Relaxed surfaces of V2Ga2C (P63/mmc)

Miller indices refer to the conventional cell with roughly a = 2.9 Å, c = 17.8 Å. A slab's termination, or an adsorbate's site, needn't be the most stable one. Unless it was free, the lattice is the bulk crystal's, which may come from another functional.

A (0001) slab with O added as an adsorbate (6 C, 12 Ga, 1 O and 12 V atoms), relaxed in r2SCAN with the first 21 atoms held:
31
Lattice="0 5.0545 0 -4.3774 2.5273 0 0 0 29.8079" pbc="T T F"
Ga -1.459 0.842 6.016
Ga -2.918 3.37 6.016
Ga 0 3.37 6.016
V -2.918 1.685 8.127
V 0 1.685 8.127
V -1.459 4.212 8.127
C 0 0 9.24
C -1.459 2.527 9.24
C -2.918 5.055 9.24
V -1.459 0.842 10.33
V -2.918 3.37 10.33
V 0 3.37 10.33
Ga -2.918 1.685 12.418
Ga 0 1.685 12.418
Ga -1.459 4.212 12.418
Ga -2.918 1.685 14.89
Ga 0 1.685 14.89
Ga -1.459 4.212 14.89
V -1.459 0.842 16.978
V -2.918 3.37 16.978
V 0 3.37 16.978
C -0.016 0.009 18.07
C -1.443 2.537 18.07
C -2.918 5.036 18.07
V -2.918 1.685 19.109
V 0 1.685 19.224
V -1.459 4.212 19.224
Ga -1.477 0.853 21.255
Ga -2.918 3.348 21.255
Ga -4.358 5.908 21.255
O -2.917 1.684 22.299

A (0001) slab (6 C, 12 Ga and 12 V atoms), relaxed in HSE06+D4 with the first 21 atoms held:
30
Lattice="0 5.0545 0 -4.3774 2.5273 0 0 0 29.8079" pbc="T T F"
Ga -1.459 0.842 6.016
Ga -2.918 3.37 6.016
Ga 0 3.37 6.016
V -2.918 1.685 8.127
V 0 1.685 8.127
V -1.459 4.212 8.127
C 0 0 9.24
C -1.459 2.527 9.24
C -2.918 5.055 9.24
V -1.459 0.842 10.33
V -2.918 3.37 10.33
V 0 3.37 10.33
Ga -2.918 1.685 12.418
Ga 0 1.685 12.418
Ga -1.459 4.212 12.418
Ga -2.918 1.685 14.89
Ga 0 1.685 14.89
Ga -1.459 4.212 14.89
V -1.459 0.842 16.978
V -2.918 3.37 16.978
V 0 3.37 16.978
C 0 0 18.044
C -1.459 2.527 18.044
C -2.918 5.055 18.044
V -2.918 1.685 19.133
V 0 1.685 19.133
V -1.459 4.212 19.133
Ga -1.459 0.842 21.209
Ga -2.918 3.37 21.209
Ga 0 3.37 21.209

A (0001) slab with O added as an adsorbate (6 C, 12 Ga, 1 O and 12 V atoms), relaxed in HSE06+D4 with the first 21 atoms held:
31
Lattice="0 5.0545 0 -4.3774 2.5273 0 0 0 29.8079" pbc="T T F"
Ga -1.459 0.842 6.016
Ga -2.918 3.37 6.016
Ga 0 3.37 6.016
V -2.918 1.685 8.127
V 0 1.685 8.127
V -1.459 4.212 8.127
C 0 0 9.24
C -1.459 2.527 9.24
C -2.918 5.055 9.24
V -1.459 0.842 10.33
V -2.918 3.37 10.33
V 0 3.37 10.33
Ga -2.918 1.685 12.418
Ga 0 1.685 12.418
Ga -1.459 4.212 12.418
Ga -2.918 1.685 14.89
Ga 0 1.685 14.89
Ga -1.459 4.212 14.89
V -1.459 0.842 16.978
V -2.918 3.37 16.978
V 0 3.37 16.978
C -0.018 0.01 18.041
C -1.441 2.538 18.041
C -2.918 5.034 18.041
V -2.918 1.685 19.046
V 0 1.685 19.165
V -1.459 4.212 19.165
Ga -1.52 0.877 21.168
Ga -2.918 3.298 21.169
Ga -4.315 5.933 21.169
O -2.915 1.683 22.291
